Relaxed structures: amorphous Al60Si26B14 oxynitride with 33% N

A learned potential made each cell by melting and quenching, and DFT then relaxed it at 0 K.

A cell of the glass, with its volume free (Al26B6N20O40Si11), relaxed in r2SCAN+rVV10:
103
Lattice="10.4056 0 0 0 10.4056 0 0 0 10.4056" pbc="T T T"
O 7.723 5.833 0.08
Si 1.734 3.753 0.213
O 3.529 8.785 0.38
N 6.542 8.15 0.527
Al 4.813 7.427 0.636
N 3.285 4.339 0.687
O 2.25 0.598 0.868
Al 0.984 7.084 0.922
O 9.789 6.429 0.969
Al 9.601 2.096 1.172
Si 4.285 3.051 1.179
Al 8.177 7.075 1.345
O 6.468 0.411 1.376
O 0.852 2.996 1.372
B 3.156 5.563 1.489
Si 2.582 9.521 1.585
O 5.764 3.238 1.661
N 1.133 8.687 1.68
Si 6.94 9.353 1.662
O 1.843 5.836 1.76
O 8.546 8.949 1.93
N 4.21 6.42 1.992
O 0.085 0.819 2.254
Al 1.665 1.631 2.376
Al 6.629 1.887 2.358
N 8.344 2.293 2.404
O 3.37 2.447 2.448
Al 10.159 9.56 2.505
O 6.171 8.778 3.048
N 3.223 9.798 3.121
O 8.144 6.674 3.19
O 9.299 4.585 3.55
O 5.848 1.067 3.787
Si 8.488 3.162 3.801
Al 4.011 6.411 3.794
Al 4.931 9.963 3.786
B 9.259 5.902 3.917
O 1.6 2.063 4.083
O 4.217 4.565 4.074
Al 3.02 3.179 4.163
Al 6.999 7.64 4.233
O 0.198 9.225 4.208
N 6.848 3.464 4.272
Al 1.978 9.047 4.333
O 5.813 6.293 4.547
Si 5.767 4.629 4.712
O 1.778 4.353 4.902
N 10.067 6.531 4.87
N 2.78 7.334 4.885
N 9.31 2.33 5.062
O 3.964 1.937 5.29
Al 5.843 2.12 5.259
Al 0.632 2.926 5.356
Al 1.405 6.038 5.443
Al 9.738 8.27 5.488
N 7.893 8.647 5.479
N 5.156 9.232 5.477
Si 6.67 9.599 6.13
N 2.338 9.939 6.09
O 5.487 3.907 6.186
Al 3.667 8.444 6.184
N 6.899 1.027 6.426
Si 2.957 1.152 6.394
Si 8.605 1.848 6.507
O 1.819 2.303 6.655
O 0.106 3.905 6.945
N 0.491 8.319 6.944
O 4.594 6.249 7.165
B 1.318 9.471 7.226
O 9.442 0.703 7.304
O 1.637 5.753 7.265
N 8.296 3.249 7.456
B 9.3 4.232 7.515
Al 5.072 4.668 7.674
O 3.909 1.215 7.77
Al 1.685 3.953 7.81
B 6.742 0.667 7.909
O 6.442 9.648 7.857
O 3.659 8.194 7.98
Al 0.439 6.834 8.079
O 3.628 3.821 8.15
O 6.885 7.11 8.231
N 9.164 5.512 8.332
B 4.29 6.969 8.261
N 1.593 10.009 8.551
O 6.469 4.489 8.78
Si 3.552 2.332 8.897
Si 7.51 5.81 8.865
Al 8.968 0.274 8.951
N 7.259 1.201 9.06
Al 7.611 2.972 9.129
Al 7.126 8.551 9.169
N 1.918 2.561 9.334
Al 2.496 8.645 9.282
O 8.752 9.015 9.323
O 4.481 6.593 9.531
O 1.353 7.323 9.573
Al 1.263 0.865 9.752
O 0.814 4.765 9.76
O 9.975 1.055 10.14
O 4.438 2.117 10.214
Al 9.494 5.04 10.251
O 8.838 3.401 10.355

A cell of the glass, with its volume free (Al25B6N19O40Si11), relaxed in r2SCAN+rVV10:
101
Lattice="10.4662 0 0 0 10.4662 0 0 0 10.4662" pbc="T T T"
O 4.093 2.011 0.074
O 2.394 8.538 0.056
B 3.721 6.146 0.397
Al 7.743 6.091 0.358
O 8.342 0.639 0.481
N 4.996 6.884 0.463
Al 2.276 2.35 0.577
O 0.718 6.681 0.617
N 7.327 4.34 0.749
Si 0.959 8.34 0.749
O 0.583 1.718 1.059
O 0.231 4.5 1.063
O 3.014 5.429 1.369
O 9.133 6.311 1.609
Al 4.68 2.076 1.741
B 0.082 5.842 1.718
O 5.148 0.407 1.764
Al 10.349 3.016 2.049
O 7.145 7.146 1.968
Si 5.505 7.162 2.053
Al 8.481 0.761 2.183
N 2.99 2.695 2.342
Si 7.347 3.674 2.31
O 0.951 8.696 2.342
O 5.95 2.896 2.479
N 8.667 2.533 2.621
B 8.41 7.058 2.57
Al 2.328 4.547 2.842
O 5.062 8.512 2.774
O 5.022 5.998 3.028
Si 5.579 10.013 3.02
O 7.286 9.982 2.989
N 0.685 5.885 3.069
O 7.548 4.866 3.39
O 0.876 3.436 3.491
Al 0.863 9.988 3.539
N 9.571 0.16 3.624
B 2.834 1.909 3.588
N 8.966 7.787 3.629
N 2.324 0.53 3.791
Al 0.289 7.324 4.132
Si 8.484 9.35 4.071
O 3.134 4.915 4.445
N 5.174 0.079 4.53
Al 0.093 4.729 4.494
Si 4.534 5.796 4.532
Al 8.883 2.094 4.656
N 3.647 2.163 4.826
O 7.146 2.546 4.899
O 0.952 8.786 4.948
Si 3.557 0.392 5
O 9.288 3.756 5.11
Al 7.428 4.375 5.084
O 5.436 4.692 5.297
Al 5.735 1.669 5.364
O 4.365 7.149 5.378
O 0.312 6.164 5.62
O 7.932 9.316 5.61
Al 3.969 3.661 5.85
O 7.834 5.616 6.173
N 9.072 1.17 6.309
N 3.434 9.802 6.433
Al 1.643 9.182 6.534
Al 4.841 8.061 6.722
Si 7.931 0.018 6.785
O 6.414 0.625 6.769
O 5.151 2.684 6.753
O 0.815 2.575 6.976
O 3.032 4.278 7.24
Si 10.397 1.288 7.303
Al 0.236 6.584 7.349
O 0.805 10.406 7.399
Al 7.714 6.392 7.627
O 1.583 7.767 7.621
O 6.207 7.348 7.677
B 3.974 9.968 7.823
Al 1.456 3.774 7.981
O 9.221 7.38 7.961
Al 5.742 1.741 8.063
O 0.564 5.254 8.445
N 4.269 8.644 8.409
N 8.088 10.087 8.44
N 4.316 0.672 8.554
Al 3.684 4.416 8.923
O 9.924 1.434 8.989
O 7.661 5.303 9.048
Al 2.749 7.772 9.012
N 7.205 2.313 9.051
O 5.337 4.079 9.174
Al 8.899 8.646 9.249
Si 8.266 1.046 9.396
Al 5.721 7.788 9.398
N 3.095 6.069 9.538
Si 6.89 3.9 9.643
B 3.595 1.04 9.673
N 2.153 3.568 9.673
O 2.254 0.764 9.99
O 7.481 7.728 9.971
Al 0.494 0.472 10.181
Al 1.423 5.213 10.187
N 10.3 9.22 10.308

A cell of the glass, with its volume free (Al26B6N20O40Si11), relaxed in r2SCAN+rVV10:
103
Lattice="10.3242 0 0 0 10.3242 0 0 0 10.3242" pbc="T T T"
O 5.234 1.713 0.026
O 9.742 5.624 0.06
Al 5.876 8.681 0.235
Al 8.668 9.382 0.235
Si 9.603 1.832 0.284
O 4.024 5.161 0.402
Al 1.044 6.027 0.354
B 0.735 10.04 0.409
O 2.024 9.967 0.639
Al 6.703 1.266 0.712
Si 8.626 4.771 0.823
Al 5.775 5.138 0.983
B 3.07 4.257 1.084
Al 2.438 8.33 1.132
N 10.037 0.366 1.241
O 9.507 3.32 1.23
O 3.36 2.984 1.269
N 5.938 7.031 1.273
N 1.843 4.82 1.506
O 6.277 9.968 1.478
O 1.133 7.265 1.819
O 7.372 2.351 1.863
O 8.673 8.191 1.867
Al 0.757 3.488 2.167
O 8.225 5.612 2.191
Si 7.447 7.091 2.186
N 3.785 8.696 2.277
O 1.4 1.913 2.661
N 5.581 4.403 2.657
O 5.151 1.746 2.812
Al 3.333 2.076 2.773
Si 0.335 0.641 2.908
Al 4.822 7.317 2.877
Al 5.129 10.269 2.888
Si 6.335 2.896 2.969
Al 1.511 6.002 3.098
N 1.013 9.492 3.431
O 3.395 0.466 3.462
Al 9.873 8.244 3.54
O 0.506 4.468 3.561
Si 2.717 9.333 3.614
O 9.429 1.186 3.734
N 6.635 7.415 3.7
N 3.338 6.287 3.762
Al 4.393 4.752 4
O 3.38 3.263 4.159
O 0.282 6.77 4.244
B 7.067 8.809 4.32
O 7.007 2.724 4.414
N 8.457 8.989 4.544
N 5.821 9.599 4.491
Al 8.38 1.84 4.949
Al 9.868 5.003 4.901
N 3.466 8.556 4.944
B 3.176 7.113 5.037
Al 6.834 6.347 5.196
O 5.359 5.33 5.341
B 4.775 9.227 5.444
O 9.403 3.172 5.469
O 8.445 5.853 5.464
Si 3.313 2.707 5.747
O 2.529 1.325 5.771
O 4.859 2.572 6.174
O 2.827 6.55 6.211
Al 9.105 9.597 6.193
O 8.226 0.845 6.488
O 2.798 3.952 6.593
N 0.169 4.972 6.681
O 6.327 7.081 6.737
O 4.886 9.356 6.785
O 0.338 10.036 6.771
Si 9.88 3.411 7.022
Al 1.87 5.359 7.13
Al 5.178 5.712 7.093
Al 9.44 6.467 7.056
O 8.746 8.136 7.116
Al 1.708 0.675 7.161
B 5.612 2.863 7.268
O 0.758 2.389 7.494
N 5.963 4.163 7.752
O 6.02 1.664 7.94
O 0.63 7.113 7.856
O 2.386 9.23 8.015
Al 7.811 1.528 8.103
N 8.579 3.238 8.117
Al 7.385 7.624 8.086
Al 4.066 8.509 8.057
O 8.102 5.927 8.191
N 4.411 6.707 8.434
O 2.967 1.516 8.456
Si 7.447 4.439 8.585
Si 1.281 8.268 8.722
Al 1.871 2.914 8.836
Al 4.582 0.942 9.008
N 2.115 4.81 8.966
Si 3.288 5.964 9.396
O 4.658 9.467 9.452
N 7.382 8.572 9.585
O 0.16 9.163 9.721
N 8.257 1.012 9.877
N 2.234 7.316 9.9
O 0.731 2.226 10.026
N 7.202 4.525 10.286

A cell of the glass, with its volume free (Al26B6N20O40Si11), relaxed in r2SCAN+rVV10:
103
Lattice="10.5701 0 0 0 10.5701 0 0 0 10.5701" pbc="T T T"
O 9.672 2.429 0.028
O 5.077 4.744 0.255
Al 8.681 5.712 0.289
Al 5.712 9.566 0.443
Al 4.097 3.342 0.613
Al 1.596 6.694 0.574
N 10.153 6.87 0.651
O 5.159 7.973 0.978
O 7.197 2.197 1.051
Al 5.973 6.29 1.115
N 0.756 0.148 1.202
Si 8.732 2.65 1.319
O 8.706 4.311 1.547
O 5.986 10.553 1.821
O 7.791 6.571 1.94
O 4.691 2.297 1.977
O 3.143 4.111 1.967
N 2.649 6.808 2.082
Al 9.282 7.6 2.141
Si 6.161 1.542 2.16
O 9.036 9.305 2.17
Al 3.877 8.145 2.261
Si 10.067 10.548 2.384
N 9.466 1.683 2.521
Al 1.928 0.216 2.644
Si 3.555 5.532 2.734
N 5.234 5.916 2.777
O 3.383 9.824 2.878
O 2.067 1.954 3.102
Al 8.268 5.222 3.157
Al 3.542 2.912 3.391
Al 0.435 2.454 3.596
N 6.683 1.932 3.689
O 9.668 6.661 3.656
N 0.529 10.323 3.718
O 4.841 8.149 3.773
O 0.575 4.206 3.99
Al 8.44 1.94 4.134
O 8.58 3.778 4.057
Si 5.834 6.844 4.148
N 3.324 4.881 4.372
O 7.155 5.838 4.425
Al 4.327 9.695 4.473
O 4.216 2.012 4.743
O 8.489 10.528 4.652
B 10.349 7.139 4.814
O 6.955 8.052 4.972
Si 5.752 1.593 5.052
N 10.039 2.034 5.147
Al 1.608 5.184 5.126
Al 10.252 0.234 5.227
N 1.1 6.986 5.2
Al 9.822 3.874 5.35
N 5.79 10.454 5.251
Si 7.287 9.659 5.378
B 3.845 5.527 5.574
O 4.96 6.401 5.628
O 9.391 7.724 5.734
O 3.253 9.223 5.793
Al 7.978 6.54 5.868
O 6.511 2.333 6.303
O 8.862 5.053 6.306
Al 1.734 8.335 6.274
O 0.749 4.314 6.422
O 3.009 5.498 6.654
N 0.365 9.733 6.653
O 1.607 1.89 6.928
N 7.971 9.547 6.983
Si 9.508 8.797 7.102
Al 5.556 7.119 7.29
B 3.736 9.226 7.274
Si 0.678 3.064 7.44
O 7.167 6.614 7.381
O 5.185 8.852 7.492
Al 1.513 0.355 7.63
B 6.286 2.401 7.71
N 9.564 2.844 7.805
Al 8.283 4.239 7.771
N 2.769 8.125 7.882
N 3.3 10.531 7.935
Al 6.557 10.027 8.058
N 5.805 1.142 8.323
N 6.628 3.663 8.315
Al 2.998 6.302 8.337
O 9.913 7.811 8.303
O 4.768 6.132 8.493
Si 4.285 0.924 9.033
O 1.062 3.435 9.035
Al 5.92 5.003 9.283
O 1.288 0.128 9.389
Si 10.031 3.356 9.352
O 9.168 4.769 9.412
Al 2.657 9.348 9.388
O 2.19 5.828 9.765
N 7.079 9.573 9.808
O 3.787 2.229 9.86
Al 10.41 8.165 9.921
B 8.36 9.842 10.022
N 9.682 9.923 10.054
O 7.043 6.056 10.228
O 4.216 10.132 10.166
B 0.373 0.017 10.449
O 1.587 8.355 10.398

A cell of the glass, with its volume free (Al25B6N19O40Si11), relaxed in r2SCAN+rVV10:
101
Lattice="10.3269 0 0 0 10.3269 0 0 0 10.3269" pbc="T T T"
O 3.618 1.533 0.182
O 5.419 9.622 0.233
O 9.96 5.213 0.293
Al 5.976 5.314 0.342
Si 0.97 9.108 0.261
O 7.51 6.197 0.594
O 8.46 0.401 0.651
Al 1.033 6.17 0.868
Al 8.498 7.654 0.852
Al 9.055 3.828 1.013
N 4.625 6.53 1.014
O 0.62 0.127 1.131
O 9.949 2.354 1.092
Al 6.793 10.258 1.11
N 0.23 7.844 1.274
N 5.108 3.942 1.429
Si 3.667 5.001 1.373
O 6.152 1.543 1.689
Al 4.38 2.131 1.66
O 2.265 5.612 1.993
N 7.277 8.547 2.003
Al 9.541 0.912 2.166
Al 6.636 3.124 2.366
O 8.043 4.074 2.364
Al 5.511 7.494 2.463
O 3.016 3.036 2.719
O 2.466 9.335 2.664
Al 0.757 8.918 2.841
O 9.341 9.587 2.986
B 8.258 8.659 3.083
O 4.206 1.117 3.29
O 4.912 8.868 3.329
O 8.406 1.589 3.365
O 0.883 1.168 3.472
Si 1.697 2.589 3.584
N 5.166 5.977 3.624
Si 3.702 9.88 3.579
O 0.688 3.815 3.667
O 5.819 3.551 3.984
B 6.126 5.007 4.041
N 8.41 7.701 4.104
Al 4.195 2.732 4.418
B 8.26 6.359 4.468
N 7.305 5.399 4.706
N 0.821 8.731 4.729
Si 8.554 1.731 4.932
O 2.954 7.014 4.904
Si 4.194 5.987 4.995
Al 1.059 0.291 5.125
O 2.428 2.315 5.101
Al 10.19 4.279 5.065
O 9.614 5.969 5.112
O 3.592 4.428 5.234
N 3.063 9.931 5.215
O 8.723 3.316 5.324
Al 9.739 7.815 5.38
Si 2.33 8.382 5.529
O 9.863 1.137 5.714
O 7.251 1.165 5.686
O 4.778 1.73 5.895
Al 7.716 4.512 6.202
O 5.087 6.244 6.344
Al 3.288 1.008 6.631
Al 2.552 3.9 6.643
Si 6.202 1.913 6.663
O 6.374 3.55 6.709
N 0.613 3.788 6.76
O 1.454 0.591 6.933
O 9.24 8.303 6.91
N 2.025 8.111 7.168
Al 0.255 1.92 7.433
B 10.107 4.813 7.479
O 3.132 2.598 7.664
N 8.679 4.778 7.748
N 3.027 5.348 7.814
O 0.388 6.017 7.759
Si 4.793 6.017 7.93
Si 1.857 6.679 7.972
O 3.619 0.076 8.104
Al 1.942 9.608 8.238
N 6.62 1.679 8.291
B 7.813 0.88 8.395
O 9.083 1.54 8.441
Si 9.108 8.81 8.396
O 7.83 9.845 8.415
Al 6.878 3.556 8.581
O 4.552 7.444 8.622
N 5.836 5.058 8.838
O 1.049 1.967 9.128
N 0.179 9.541 9.098
B 2.708 5.219 9.309
Al 2.693 2.584 9.41
O 8.738 7.531 9.376
Al 8.498 5.611 9.453
N 2.115 6.519 9.684
Al 4.043 10.294 9.81
Al 10.015 1.107 10.044
O 7.833 3.852 10.032
Al 3.708 7.602 10.135
N 2.599 9.11 10.06
N 2.988 4.212 10.198

A cell of the glass, with its volume free (Al26B6N20O40Si11), relaxed in r2SCAN+rVV10:
103
Lattice="10.3184 0 0 0 10.3184 0 0 0 10.3184" pbc="T T T"
O 10.311 5.603 0.134
Si 9.987 1.305 0.217
Al 8.582 8.766 0.228
Al 1.736 5.423 0.368
N 10.198 9.944 0.402
N 4.713 8.455 0.545
O 4.865 0.939 0.698
O 8.63 1.843 0.823
O 2.791 6.656 0.807
O 0.888 2.128 0.927
Al 5.994 6.907 0.913
Al 5.918 9.843 0.957
O 7.342 5.625 1.08
O 9.656 7.676 1.224
Si 2.319 2.712 1.253
O 7.152 8.206 1.321
O 1.972 8.951 1.283
Si 3.349 7.977 1.512
Al 9.094 5.953 1.561
B 6.326 4.771 1.741
O 2.154 4.297 1.753
N 6.369 3.39 1.874
Al 8.148 2.94 2.048
O 5.305 5.725 2.083
Al 0.2 9.133 2.119
Al 5.263 1.89 2.162
O 9.149 4.356 2.318
O 3.031 1.918 2.505
N 6.287 0.041 2.661
O 8.886 9.63 2.857
O 3.841 7.808 3.014
Al 7.303 8.824 2.997
N 0.898 0.331 3.479
Si 1.948 4.676 3.465
O 8.89 6.817 3.482
O 8.834 2.354 3.648
N 0.616 5.635 3.683
B 10.277 6.829 3.706
O 0.607 8.115 3.708
Si 1.923 1.676 3.819
Al 4.917 6.556 3.817
B 6.322 0.748 3.882
Al 9.199 0.675 3.962
N 5.462 1.922 3.992
N 1.22 3.204 3.963
Al 9.778 3.993 3.99
O 6.499 7.607 3.957
O 3.318 5.285 4.063
O 6.303 5.199 4.489
Si 0.9 9.431 4.716
Al 7.678 6.364 4.797
N 7.34 0.369 4.916
Al 5.912 3.544 4.902
N 2.666 1.378 5.348
O 8.776 4.752 5.356
O 9.795 9.903 5.366
O 4.49 6.882 5.594
Al 4.553 1.72 5.662
O 4.306 3.636 5.686
B 3.064 10.278 5.774
Al 3.523 5.298 5.942
N 2.037 9.25 5.904
Al 8.274 9.406 6.009
N 4.441 10.16 5.992
B 7.207 1.185 6.116
N 8.201 7.62 6.188
N 6.374 2.306 6.317
Al 4.764 8.42 6.446
O 1.747 4.304 6.498
O 0.046 2.126 6.565
Al 1.773 2.519 6.579
O 1.797 6.519 6.587
B 1.083 5.422 6.938
Al 8.567 4.617 7.134
N 8.032 0.536 7.261
Al 1.972 8.101 7.347
N 7.061 5.659 7.63
Si 9.237 1.851 7.713
O 4.094 5.264 7.683
O 10.178 5.524 7.652
Si 7.462 7.321 7.665
O 3.63 8.137 7.841
O 3.064 2.449 7.907
N 6.153 8.46 7.867
N 8.246 3.129 8.114
Al 6.446 2.608 8.158
Si 5.626 5.236 8.412
Al 6.717 10.145 8.412
O 5.47 1.044 8.549
Si 3.562 3.81 8.761
O 10.183 1.416 8.943
N 1.021 8.102 8.906
N 5.305 3.714 9.032
O 8.501 7.576 9.04
Al 10.127 6.745 9.079
Al 4.747 7.962 9.107
O 2.279 4.671 9.255
O 2.538 0.049 9.465
Al 3.906 1.178 9.496
O 5.449 6.4 9.575
Si 1.39 9.349 10
O 7.296 9.951 10.033
O 3.319 2.714 10.316
